Relaxed structures from a DFT study of interstitial H in amorphous Ga-Zn oxide (Ga:Zn = 2:1)

They can include metastable forms and reference structures, such as a clean host or a free molecule. Learned potentials proposed many of the starting structures, and made any amorphous part.

A periodic cell (Ga48HO96Zn24, charge +1), relaxed in r2SCAN:
169
Lattice="12.7882 0 0 0 12.7882 0 0 0 12.7882" pbc="T T T"
O 12.458 1.556 0.135
O 8.519 10.534 0.065
Ga 5.612 3.418 0.205
O 8.92 6.324 0.161
Ga 2.349 7.683 0.178
O 5.968 5.283 0.351
Zn 5.165 9.028 0.499
O 7.036 2.332 0.632
O 1.009 6.444 0.619
Zn 7.138 6.935 0.601
O 11.169 11.913 0.617
O 3.85 0.652 0.673
Ga 0.037 12.729 0.935
Ga 11.907 3.129 1.12
O 4.095 7.44 1.087
O 10.923 9.025 1.219
Ga 4.373 11.746 1.214
Zn 2.027 4.698 1.262
O 1.575 9.039 1.257
O 8.049 0.042 1.387
O 5.84 10.656 1.449
Zn 10.003 0.289 1.637
Zn 12.594 8.132 1.579
Ga 7.604 11.025 1.576
Ga 9.624 5.829 1.758
O 4.848 3.289 1.932
O 0.796 3.405 1.944
O 10.9 4.549 1.933
O 10.531 2.085 2.01
Ga 7.074 1.372 2.235
Ga 4.044 1.662 2.218
O 7.466 7.82 2.316
O 8.275 4.702 2.425
Zn 9.324 8.758 2.418
Zn 6.371 4.556 2.499
O 3.294 11.406 2.648
O 5.491 0.553 2.686
O 2.61 5.677 2.824
O 0.41 12.706 2.756
Ga 9.512 3.359 2.876
Ga 4.034 6.827 2.853
Zn 2.476 9.568 2.861
O 10 7.058 3.086
O 8.425 10.349 3.074
O 5.522 5.968 3.42
O 0.171 7.472 3.441
O 2.784 1.41 3.544
O 7.962 2.317 3.523
O 10.294 12.413 3.493
O 3.854 8.504 3.609
Ga 2.002 12.248 3.635
Zn 0.556 3.192 3.78
Ga 6.893 7.158 3.909
Ga 11.912 0.071 4.122
Ga 1.372 6.199 4.074
O 1.385 10.487 4.136
Ga 11.327 7.443 4.287
Ga 8.947 11.528 4.386
Zn 5.581 12.395 4.352
O 12.346 1.792 4.622
O 7.501 12.691 4.584
O 9.903 3.667 4.732
O 11.039 9.242 4.681
O 0.356 4.821 4.769
O 7.732 6.012 5.113
Ga 12.731 10.015 5.112
Ga 8.159 1.506 5.195
Ga 4.553 9.016 5.212
O 5.117 10.803 5.253
Ga 3.203 1.691 5.357
O 2.589 6.642 5.373
O 6.036 7.945 5.374
Ga 9.34 5.295 5.459
O 4.92 1.113 5.596
O 10.952 6.236 5.635
O 12.354 11.821 5.615
O 2.205 12.781 5.594
Ga 11.002 2.434 5.676
O 9.78 1.097 5.974
O 9.297 11.129 6.117
H 2.839 12.197 6.076
O 2.559 3.134 6.193
Zn 3.099 5.001 6.228
O 0.212 8.747 6.418
Ga 12.347 5.156 6.469
Zn 6.302 6.267 6.513
Zn 10.159 9.428 6.451
O 7.386 2.406 6.664
O 3.517 9.01 6.771
O 11.769 3.422 6.972
Zn 1.921 7.557 6.956
Ga 5.515 11.145 7.012
Ga 5.894 1.378 7.147
O 4.847 5.139 7.127
Ga 0.634 12.664 7.146
O 9.036 5.021 7.29
Ga 10.261 12.327 7.267
O 1.228 5.482 7.382
O 9.258 8.008 7.42
O 11.818 0.72 7.532
O 3.805 11.681 7.64
O 6.567 12.498 7.599
O 6.177 9.647 7.79
O 11.028 10.605 7.945
O 1.076 11.053 7.931
Ga 8.37 3.44 7.959
O 1.874 1.002 8.103
Zn 1.994 2.961 8.116
Ga 12.658 9.528 8.086
Ga 2.72 10.159 8.064
O 11.62 5.859 8.219
Ga 7.689 8.664 8.173
Ga 9.906 6.439 8.271
O 6.652 7.123 8.346
Zn 4.883 8.251 8.254
O 4.742 1.732 8.524
Ga 11.691 2.313 8.597
O 1.502 8.656 8.649
O 3.479 6.998 8.719
Ga 3.485 0.373 8.76
O 9.785 2.581 8.815
O 9.284 12.519 8.842
Ga 4.315 5.361 8.878
Ga 0.411 5.29 9.033
O 7.119 3.814 9.193
O 0.304 3.441 9.323
O 3.067 4.071 9.35
O 11.521 8.581 9.285
Zn 7.392 11.887 9.31
O 8.368 9.892 9.426
O 3.747 9.622 9.626
Ga 10.257 9.937 9.644
Zn 7.152 5.704 9.717
Ga 9.156 1.227 9.91
Zn 6.016 2.401 9.938
O 9.032 6.309 9.913
Ga 2.6 8.018 10.056
O 11.933 1.327 10.204
O 7.307 0.982 10.319
O 5.337 5.531 10.421
O 3.652 12.449 10.437
O 0.94 6.244 10.464
Zn 12.577 8.096 10.74
Ga 4.542 10.854 10.796
O 6.374 10.913 10.784
O 11.034 10.87 11.035
Ga 3.223 3.495 11.086
Ga 0.168 2.432 11.241
O 1.992 2.179 11.29
O 1.426 8.765 11.444
O 9.491 8.815 11.369
Ga 7.678 9.607 11.39
Zn 11.194 12.765 11.412
O 4.891 2.77 11.46
Ga 9.733 7.008 11.478
O 3.524 7.399 11.532
O 9.608 1.052 11.666
Zn 2.666 0.502 11.921
O 11.503 6.921 11.882
Ga 0.051 5.692 12.023
Ga 4.586 6.006 12.073
O 6.55 8.309 12.119
O 12.343 3.965 12.164
Zn 7.808 0.982 12.265
O 3.214 4.72 12.476
Zn 1.797 10.329 12.499
O 3.87 10.511 12.539
O 1.29 12.091 12.593
Ga 10.404 10.2 12.682

A periodic cell (Ga48HO96Zn24, charge +1), relaxed in HSE06:
169
Lattice="12.7882 0 0 0 12.7882 0 0 0 12.7882" pbc="T T T"
O 12.457 1.55 0.135
O 8.518 10.534 0.069
Ga 5.609 3.42 0.206
O 8.919 6.324 0.162
Ga 2.344 7.673 0.176
O 5.952 5.285 0.341
Zn 5.162 9.031 0.486
O 7.032 2.339 0.634
O 1.01 6.431 0.604
Zn 7.135 6.933 0.596
O 11.175 11.919 0.623
O 3.862 0.644 0.674
Ga 0.041 12.73 0.941
Ga 11.892 3.124 1.11
O 4.075 7.467 1.098
O 10.921 9.04 1.217
Ga 4.371 11.739 1.211
Zn 2.017 4.707 1.268
O 1.571 9.031 1.252
O 8.053 0.046 1.386
O 5.843 10.664 1.439
Zn 12.591 8.152 1.591
Ga 7.603 11.033 1.574
Zn 10.008 0.283 1.657
Ga 9.608 5.824 1.762
O 4.856 3.275 1.932
O 0.773 3.415 1.936
O 10.877 4.541 1.922
O 10.521 2.089 2.002
Ga 7.077 1.373 2.229
Ga 4.058 1.648 2.218
O 7.47 7.809 2.32
O 8.264 4.697 2.428
Zn 9.318 8.759 2.408
Zn 6.358 4.547 2.514
O 3.289 11.404 2.638
O 5.505 0.552 2.689
O 2.605 5.689 2.829
Ga 4.027 6.838 2.85
O 0.416 12.715 2.76
Ga 9.506 3.36 2.871
Zn 2.474 9.568 2.858
O 10.008 7.061 3.071
O 8.43 10.361 3.068
O 5.515 5.978 3.409
O 0.162 7.464 3.444
O 2.802 1.4 3.538
O 7.964 2.308 3.521
O 10.309 12.411 3.508
O 3.834 8.498 3.63
Ga 2.006 12.244 3.632
Zn 0.52 3.211 3.77
Ga 6.89 7.152 3.906
Ga 11.926 0.072 4.13
Ga 1.368 6.205 4.08
O 1.369 10.49 4.118
Ga 11.32 7.437 4.284
Ga 8.955 11.529 4.387
Zn 5.598 12.4 4.362
O 12.327 1.8 4.614
O 7.515 12.689 4.594
O 9.894 3.667 4.727
O 11.057 9.229 4.702
O 0.353 4.83 4.772
O 7.734 6.012 5.108
Ga 12.74 10.016 5.121
Ga 8.163 1.506 5.193
Ga 4.56 9.018 5.213
Ga 3.208 1.685 5.347
O 5.125 10.801 5.256
O 2.572 6.637 5.385
O 6.035 7.943 5.364
Ga 9.334 5.289 5.459
O 4.924 1.116 5.595
O 10.944 6.226 5.626
O 12.38 11.826 5.618
O 2.223 12.777 5.582
Ga 10.992 2.438 5.673
O 9.777 1.104 5.979
O 9.319 11.133 6.112
H 2.846 12.198 6.073
O 2.574 3.128 6.183
Zn 3.108 4.995 6.213
O 0.231 8.773 6.438
Ga 12.339 5.153 6.468
Zn 6.307 6.271 6.513
Zn 10.169 9.43 6.465
O 7.385 2.396 6.663
O 3.533 9.013 6.777
O 11.758 3.421 6.967
Zn 1.922 7.556 6.972
Ga 5.515 11.135 7.013
Ga 5.895 1.368 7.141
O 4.841 5.153 7.129
Ga 0.632 12.661 7.158
O 9.024 5.015 7.286
Ga 10.258 12.329 7.274
O 1.208 5.48 7.388
O 9.261 8.007 7.434
O 11.817 0.715 7.534
O 3.809 11.677 7.638
O 6.558 12.491 7.597
O 6.193 9.645 7.782
Ga 8.366 3.432 7.954
O 11.03 10.611 7.954
O 1.087 11.063 7.95
O 1.883 0.999 8.088
Zn 1.99 2.963 8.105
Ga 12.671 9.548 8.101
Ga 2.727 10.157 8.063
O 11.602 5.856 8.215
Ga 7.696 8.663 8.183
Ga 9.89 6.427 8.272
O 6.658 7.126 8.345
Zn 4.894 8.252 8.251
O 4.75 1.715 8.52
Ga 11.685 2.309 8.595
O 3.482 7.006 8.73
O 1.519 8.67 8.661
Ga 3.486 0.368 8.752
O 9.781 2.578 8.808
O 9.279 12.527 8.84
Ga 4.3 5.363 8.875
Ga 0.386 5.278 9.029
O 7.125 3.805 9.19
O 0.297 3.434 9.31
O 3.073 4.061 9.349
O 11.547 8.611 9.299
Zn 7.393 11.896 9.31
O 8.377 9.883 9.435
O 3.764 9.632 9.627
Zn 7.152 5.694 9.71
Ga 10.265 9.941 9.653
Ga 9.152 1.232 9.905
Zn 6.012 2.399 9.938
O 9.034 6.31 9.919
Ga 2.633 8.047 10.063
O 11.935 1.329 10.2
O 7.312 0.988 10.321
O 5.332 5.526 10.406
O 3.65 12.451 10.429
O 0.907 6.217 10.466
Zn 12.6 8.056 10.727
Ga 4.551 10.868 10.794
O 6.378 10.911 10.777
O 11.011 10.885 11.044
Ga 3.217 3.487 11.084
Ga 0.162 2.426 11.243
O 1.985 2.179 11.295
O 1.444 8.755 11.443
O 9.49 8.815 11.377
Ga 7.684 9.611 11.393
Zn 11.189 12.778 11.425
O 4.891 2.78 11.461
Ga 9.732 7.012 11.483
O 3.526 7.385 11.539
O 9.612 1.078 11.654
Zn 2.664 0.499 11.923
O 11.498 6.916 11.882
Ga 0.031 5.679 12.027
Ga 4.577 5.982 12.05
O 6.557 8.318 12.121
O 12.326 3.954 12.159
Zn 7.822 1.006 12.266
O 3.212 4.709 12.473
Zn 1.802 10.324 12.503
O 3.876 10.518 12.53
O 1.294 12.087 12.608
Ga 10.399 10.209 12.684

A periodic cell (Ga48HO96Zn24, charge +1), relaxed in r2SCAN:
169
Lattice="12.7882 0 0 0 12.7882 0 0 0 12.7882" pbc="T T T"
O 12.433 1.619 0.147
Ga 5.695 3.5 0.177
O 8.898 6.202 0.167
Ga 2.316 7.753 0.243
O 5.963 5.359 0.401
O 7.123 2.4 0.549
O 0.949 6.523 0.614
Zn 7.164 6.975 0.622
Zn 5.098 9.094 0.606
O 11.148 11.933 0.617
O 3.619 0.702 0.839
Ga 0.006 0 0.957
Ga 11.893 3.198 1.15
Zn 1.968 4.767 1.236
O 4.064 7.486 1.153
O 10.927 9.063 1.217
O 1.562 9.103 1.336
O 7.939 0.114 1.365
Ga 4.245 11.833 1.369
Zn 9.91 0.341 1.495
O 5.739 10.75 1.513
Ga 7.509 11.104 1.463
Zn 12.58 8.15 1.628
Ga 9.559 5.769 1.799
O 10.467 2.102 1.92
O 5 3.278 1.922
O 0.779 3.47 1.924
O 10.862 4.537 2.036
Ga 6.964 1.478 2.172
Ga 3.952 1.81 2.297
O 7.477 7.782 2.374
Zn 9.342 8.741 2.419
Zn 6.317 4.644 2.525
O 8.227 4.66 2.523
O 5.404 0.638 2.703
O 2.609 5.723 2.799
O 0.382 12.703 2.766
Ga 9.479 3.298 2.911
Ga 4.004 6.893 2.942
O 8.396 10.358 2.869
O 3.289 11.534 2.948
Zn 2.442 9.603 2.966
O 9.976 7.031 3.063
O 0.152 7.394 3.448
O 10.135 12.514 3.395
O 7.974 2.177 3.531
O 5.489 6.02 3.519
O 2.726 1.949 3.641
O 3.875 8.594 3.683
Zn 0.886 3.029 3.769
Ga 1.811 12.167 3.87
Ga 11.779 0.128 4.018
Ga 6.923 7.136 3.969
Ga 1.369 6.128 4.087
O 1.219 10.429 4.191
Ga 8.9 11.478 4.206
Ga 11.309 7.328 4.273
Zn 5.332 12.41 4.327
O 12.249 1.846 4.446
O 10.91 9.122 4.618
O 9.782 3.547 4.809
O 0.438 4.697 4.772
O 7.431 12.593 4.796
Ga 12.522 9.987 5.124
O 5.537 10.729 5.15
Ga 8.216 1.446 5.224
O 7.744 6.024 5.218
Ga 4.607 9.135 5.275
O 2.616 6.629 5.354
O 6.062 7.956 5.446
O 1.922 0.232 5.53
Ga 3.138 1.698 5.46
Ga 9.317 5.204 5.534
O 11.935 11.764 5.466
O 4.867 1.083 5.611
O 10.958 6.106 5.612
Ga 11.053 2.424 5.661
O 8.783 10.691 5.856
O 9.884 0.971 5.969
Zn 3.107 5.013 6.287
O 0.157 8.674 6.348
Zn 9.986 9.241 6.347
Ga 6.988 11.127 6.271
O 2.621 3.155 6.378
Ga 12.407 5.103 6.444
H 6.567 8.854 6.516
Zn 6.291 6.255 6.591
O 7.415 2.298 6.696
O 3.643 8.984 6.844
Zn 1.966 7.588 6.93
O 11.753 3.417 6.985
Ga 5.915 1.181 7.123
Ga 10.717 12.352 7.071
O 4.871 5.161 7.21
Ga 1.013 12.77 7.186
O 6.71 9.518 7.288
O 12.127 0.776 7.448
O 9.035 4.919 7.363
O 1.239 5.523 7.367
O 9.283 7.847 7.477
O 10.987 10.534 7.538
O 6.807 12.398 7.574
O 1.078 11.035 7.784
O 3.899 11.662 7.801
Ga 8.379 3.316 8.01
Ga 12.682 9.498 7.997
Ga 2.81 10.23 8.056
Zn 2.076 2.954 8.248
O 11.652 5.858 8.249
O 2.026 1.032 8.327
Ga 9.927 6.312 8.335
Zn 4.827 8.29 8.436
Ga 7.856 8.531 8.406
O 6.548 7.222 8.508
O 4.918 1.607 8.582
Ga 11.778 2.291 8.595
O 1.51 8.685 8.601
O 9.82 2.379 8.74
O 3.406 6.963 8.766
O 9.774 12.295 8.806
Ga 3.627 0.287 8.864
Ga 0.458 5.325 9.027
Ga 4.312 5.387 8.954
O 0.329 3.478 9.343
O 7.2 3.775 9.294
O 11.454 8.888 9.266
O 3.144 4.051 9.433
Ga 10.254 10.43 9.382
Zn 7.017 11.837 9.389
O 8.378 9.938 9.502
O 3.748 9.538 9.676
Ga 9.264 0.976 9.821
Zn 7.126 5.66 9.801
O 8.968 6.364 9.936
Zn 6.082 2.351 9.97
Ga 2.373 7.875 10.081
O 7.397 0.842 10.227
O 12.011 1.339 10.216
O 1.092 6.243 10.44
O 5.327 5.571 10.508
O 3.704 12.473 10.607
O 6.244 10.785 10.796
Zn 12.282 8.63 10.912
Ga 4.405 10.786 10.888
O 11.069 10.822 11.043
Ga 3.27 3.508 11.171
Ga 0.168 2.521 11.271
O 1.988 2.253 11.39
Ga 7.645 9.608 11.441
Zn 11.339 12.749 11.44
O 4.947 2.763 11.487
Ga 9.697 7.002 11.528
O 1.299 8.815 11.478
O 9.655 0.924 11.599
O 3.44 7.459 11.578
O 9.345 8.767 11.628
O 11.5 7.013 11.7
Ga 0.061 5.821 11.939
Zn 2.6 0.538 11.965
Ga 4.553 6.101 12.147
Zn 7.874 1.007 12.219
O 12.338 4.079 12.165
O 6.488 8.368 12.244
O 3.255 4.75 12.539
Zn 1.723 10.367 12.542
O 1.17 12.123 12.531
Ga 10.312 10.219 12.68
O 3.762 10.546 12.674
O 8.456 10.761 12.724

A periodic cell (Ga48HO96Zn24, charge +1), relaxed in HSE06:
169
Lattice="12.7882 0 0 0 12.7882 0 0 0 12.7882" pbc="T T T"
O 12.431 1.588 0.14
Ga 5.676 3.489 0.193
O 8.877 6.213 0.172
Ga 2.315 7.732 0.23
O 5.947 5.349 0.392
O 7.102 2.4 0.575
O 0.958 6.497 0.598
Zn 7.141 6.97 0.626
Zn 5.091 9.093 0.592
O 11.149 11.934 0.644
O 3.663 0.702 0.841
Ga 0.003 12.77 0.977
Ga 11.887 3.168 1.146
Zn 1.97 4.759 1.25
O 4.046 7.501 1.159
O 10.918 9.068 1.184
O 1.554 9.081 1.324
O 7.944 0.109 1.357
Ga 4.229 11.815 1.357
O 5.733 10.759 1.506
Ga 7.502 11.103 1.459
Zn 9.911 0.315 1.551
Zn 12.569 8.159 1.622
Ga 9.54 5.755 1.794
O 4.973 3.289 1.926
O 0.765 3.46 1.919
O 10.487 2.079 1.953
O 10.832 4.512 1.995
Ga 6.98 1.462 2.183
Ga 3.967 1.799 2.308
O 7.476 7.77 2.378
Zn 9.331 8.735 2.376
Zn 6.304 4.631 2.541
O 8.219 4.644 2.527
O 5.421 0.655 2.731
O 2.604 5.727 2.807
O 0.37 12.704 2.788
Ga 9.485 3.292 2.907
Ga 3.996 6.899 2.934
O 8.392 10.355 2.857
O 3.263 11.532 2.925
O 9.989 7.03 3.03
Zn 2.426 9.598 2.957
O 0.14 7.391 3.442
O 10.135 12.485 3.438
O 7.996 2.155 3.537
O 5.483 6.029 3.508
O 2.737 1.954 3.64
O 3.855 8.589 3.69
Zn 0.875 3.029 3.765
Ga 1.803 12.159 3.872
Ga 11.776 0.126 4.046
Ga 6.914 7.136 3.968
Ga 1.36 6.136 4.085
O 1.209 10.427 4.187
Ga 8.889 11.441 4.215
Ga 11.296 7.33 4.257
Zn 5.35 12.421 4.347
O 12.248 1.842 4.464
O 10.926 9.116 4.639
O 9.791 3.559 4.799
O 0.436 4.706 4.769
O 7.442 12.577 4.806
Ga 12.524 9.995 5.135
Ga 8.226 1.423 5.227
O 7.747 6.028 5.207
O 5.532 10.725 5.151
Ga 4.605 9.134 5.264
O 2.591 6.638 5.357
O 6.058 7.956 5.439
O 1.929 0.234 5.524
Ga 3.139 1.704 5.455
Ga 9.317 5.207 5.523
O 11.947 11.767 5.49
O 4.86 1.082 5.626
O 10.954 6.108 5.595
Ga 11.049 2.437 5.659
O 8.746 10.633 5.843
O 9.894 0.979 5.974
Zn 3.11 5.024 6.273
Ga 6.977 11.106 6.277
O 2.628 3.164 6.366
Ga 12.402 5.111 6.436
O 0.164 8.716 6.383
Zn 10.007 9.248 6.371
H 6.557 8.842 6.517
Zn 6.302 6.252 6.589
O 7.42 2.277 6.691
O 3.645 8.996 6.835
Zn 1.944 7.608 6.928
O 11.75 3.43 6.978
Ga 5.919 1.167 7.126
Ga 10.726 12.382 7.103
Ga 1.02 0.004 7.181
O 4.865 5.174 7.207
O 9.019 4.918 7.346
O 6.688 9.494 7.293
O 1.22 5.543 7.367
O 12.139 0.795 7.455
O 9.3 7.851 7.504
O 10.977 10.563 7.562
O 6.8 12.381 7.568
O 1.095 11.068 7.793
O 3.906 11.661 7.82
Ga 8.375 3.312 7.992
Ga 12.703 9.559 8.017
Ga 2.819 10.238 8.047
Zn 2.079 2.969 8.236
O 11.633 5.861 8.242
O 2.046 1.046 8.311
Ga 9.907 6.292 8.334
Zn 4.849 8.298 8.395
Ga 7.863 8.534 8.404
O 6.569 7.215 8.502
O 4.929 1.596 8.584
Ga 11.776 2.315 8.593
O 1.536 8.723 8.611
O 9.822 2.401 8.726
O 3.426 6.981 8.766
O 9.747 12.334 8.798
Ga 3.629 0.291 8.867
Ga 4.307 5.393 8.947
Ga 0.439 5.336 9.019
O 0.334 3.492 9.33
O 7.203 3.762 9.277
O 11.51 8.968 9.306
O 3.136 4.067 9.436
Ga 10.255 10.462 9.404
Zn 7.072 11.835 9.387
O 8.38 9.946 9.487
O 3.772 9.54 9.68
Ga 9.269 1.014 9.824
Zn 7.134 5.642 9.794
O 8.977 6.337 9.944
Zn 6.089 2.342 9.97
Ga 2.469 7.954 10.075
O 7.409 0.841 10.233
O 12.004 1.36 10.204
O 0.998 6.298 10.431
O 5.331 5.558 10.489
O 3.698 12.471 10.605
Zn 12.409 8.359 10.799
O 6.255 10.785 10.787
Ga 4.424 10.801 10.885
O 10.959 10.947 11.046
Ga 3.272 3.493 11.161
Ga 0.176 2.502 11.267
O 1.992 2.24 11.38
Ga 7.644 9.607 11.443
Zn 11.293 0.036 11.49
O 4.951 2.77 11.486
Ga 9.68 7 11.534
O 1.35 8.797 11.473
O 9.651 1.053 11.598
O 3.458 7.427 11.581
O 9.344 8.766 11.592
O 11.474 6.946 11.737
Zn 2.609 0.532 11.984
Ga 0.051 5.77 11.956
Ga 4.552 6.063 12.122
Zn 7.879 1.037 12.226
O 12.339 4.038 12.166
O 6.49 8.373 12.245
O 3.248 4.731 12.528
Zn 1.717 10.352 12.541
Ga 10.314 10.22 12.646
O 1.206 12.114 12.595
O 3.768 10.545 12.66
O 8.45 10.735 12.736

A periodic cell (Ga48HO96Zn24, charge +1), relaxed in r2SCAN:
169
Lattice="12.7882 0 0 0 12.7882 0 0 0 12.7882" pbc="T T T"
Ga 2.295 7.693 0.032
O 12.426 1.534 0.178
Ga 5.606 3.426 0.203
O 8.898 6.231 0.212
O 5.976 5.29 0.352
Zn 5.081 9.083 0.446
O 0.979 6.461 0.582
Zn 7.129 6.934 0.627
O 6.997 2.313 0.685
O 11.143 11.895 0.695
O 3.753 0.703 0.794
O 4.055 7.439 0.992
Ga 0.029 12.702 0.976
Ga 11.838 3.11 1.17
Zn 2.005 4.719 1.223
O 1.551 9.034 1.19
O 10.882 9.038 1.245
Ga 4.242 11.782 1.287
O 5.723 10.701 1.445
O 7.961 0.059 1.492
Zn 12.566 8.131 1.517
Ga 7.491 11.046 1.515
Zn 9.933 0.218 1.718
Ga 9.54 5.734 1.83
O 4.842 3.329 1.918
O 0.732 3.478 1.899
O 10.825 4.476 2.038
O 10.492 2.009 2.061
Ga 6.951 1.392 2.313
Ga 3.951 1.774 2.314
O 7.429 7.773 2.363
Zn 9.271 8.713 2.393
Zn 6.315 4.555 2.489
O 8.215 4.596 2.508
O 2.601 5.723 2.769
Ga 4.032 6.861 2.786
Zn 2.461 9.52 2.795
O 3.2 11.435 2.757
O 0.38 12.672 2.796
O 5.363 0.64 2.877
O 8.362 10.333 2.948
Ga 9.456 3.249 2.957
O 9.913 7.014 3.105
O 5.477 5.965 3.409
O 0.085 7.395 3.384
O 2.651 1.969 3.594
O 7.954 2.168 3.636
O 3.903 8.545 3.558
O 10.203 12.358 3.606
Zn 0.813 2.994 3.72
Ga 1.829 12.04 3.812
Ga 1.325 6.18 3.987
Ga 6.864 7.094 3.951
Ga 11.854 0.068 4.125
O 1.272 10.29 4.099
Ga 11.263 7.391 4.259
Ga 8.818 11.423 4.333
O 12.273 1.797 4.566
O 10.942 9.183 4.68
Zn 5.452 12.617 4.657
O 9.834 3.558 4.819
O 0.59 4.673 4.832
O 7.441 12.609 4.856
O 7.753 5.952 5.137
Ga 4.653 9.093 5.146
Ga 12.609 9.968 5.113
O 5.499 10.751 5.165
O 2.53 6.646 5.334
Ga 8.067 1.464 5.381
Ga 3.081 1.674 5.38
O 5.972 7.824 5.426
O 2.039 0.116 5.467
Ga 9.343 5.211 5.513
O 4.908 1.536 5.615
O 10.993 6.106 5.568
O 12.319 11.783 5.577
Ga 11 2.382 5.709
O 8.642 10.542 5.944
Zn 2.582 4.895 6.038
O 9.769 0.997 6.115
O 0.16 8.717 6.396
Zn 10.087 9.323 6.449
Ga 6.865 10.83 6.428
O 2.81 3.111 6.469
Ga 12.351 5.101 6.464
Zn 6.441 6.137 6.598
O 7.337 2.579 6.691
O 3.542 9.108 6.663
Zn 1.971 7.656 6.869
Ga 5.414 2.74 6.987
O 11.745 3.4 6.998
Ga 0.863 12.665 7.012
O 5.228 4.64 7.27
O 9.054 4.973 7.353
O 1.191 5.425 7.388
Ga 10.48 12.498 7.4
O 12.036 0.749 7.523
O 9.345 7.889 7.501
O 6.439 9.502 7.642
O 6.702 12.268 7.613
O 10.942 10.695 7.681
O 4.126 11.912 7.652
H 5.704 12.249 7.679
Ga 3.064 10.47 7.841
O 1.249 10.998 7.819
Ga 8.415 3.385 8.037
Zn 4.997 8.298 8.022
O 1.957 0.999 8.135
Ga 0.044 9.511 8.063
O 11.643 5.865 8.247
Zn 2.004 2.93 8.281
Ga 7.807 8.492 8.316
Ga 9.919 6.339 8.365
O 6.722 6.972 8.391
O 4.845 1.906 8.54
O 3.698 6.987 8.542
Ga 11.763 2.292 8.637
O 1.42 8.34 8.628
Ga 3.638 0.497 8.728
O 9.825 2.42 8.774
Ga 4.398 5.313 8.867
O 9.447 12.4 8.958
Ga 0.428 5.285 9.052
O 11.585 8.92 9.301
O 0.313 3.437 9.365
O 7.296 3.698 9.405
O 3.056 4.151 9.397
Zn 7.356 11.786 9.393
O 3.731 9.707 9.493
O 8.431 9.85 9.483
Ga 10.286 10.286 9.5
Zn 7.19 5.601 9.835
Ga 2.721 8.087 9.899
Ga 9.18 1.162 9.98
Zn 6.097 2.279 10.007
O 9.04 6.299 9.999
O 11.947 1.316 10.249
O 7.35 0.823 10.384
O 5.356 5.474 10.452
O 0.905 6.176 10.517
O 3.736 12.58 10.451
Zn 12.63 8.034 10.588
O 6.311 10.799 10.764
Ga 4.485 10.91 10.76
Ga 3.252 3.524 11.113
O 10.926 10.971 11.076
O 1.983 2.239 11.349
Ga 0.151 2.439 11.31
O 1.462 8.787 11.349
O 3.523 7.391 11.407
Ga 7.658 9.584 11.432
O 4.898 2.736 11.472
Zn 11.186 0.047 11.562
Ga 9.72 7.008 11.576
O 9.388 8.778 11.589
O 9.615 1.162 11.743
O 11.509 6.976 11.834
Zn 2.679 0.543 11.938
Ga 12.76 5.667 12.041
Ga 4.595 6.049 12.082
O 12.216 3.951 12.189
O 6.511 8.307 12.18
Zn 7.831 0.963 12.361
Zn 1.728 10.345 12.418
O 3.244 4.749 12.493
O 3.8 10.57 12.513
O 1.282 12.118 12.6
Ga 10.32 10.181 12.677
O 8.443 10.701 12.781
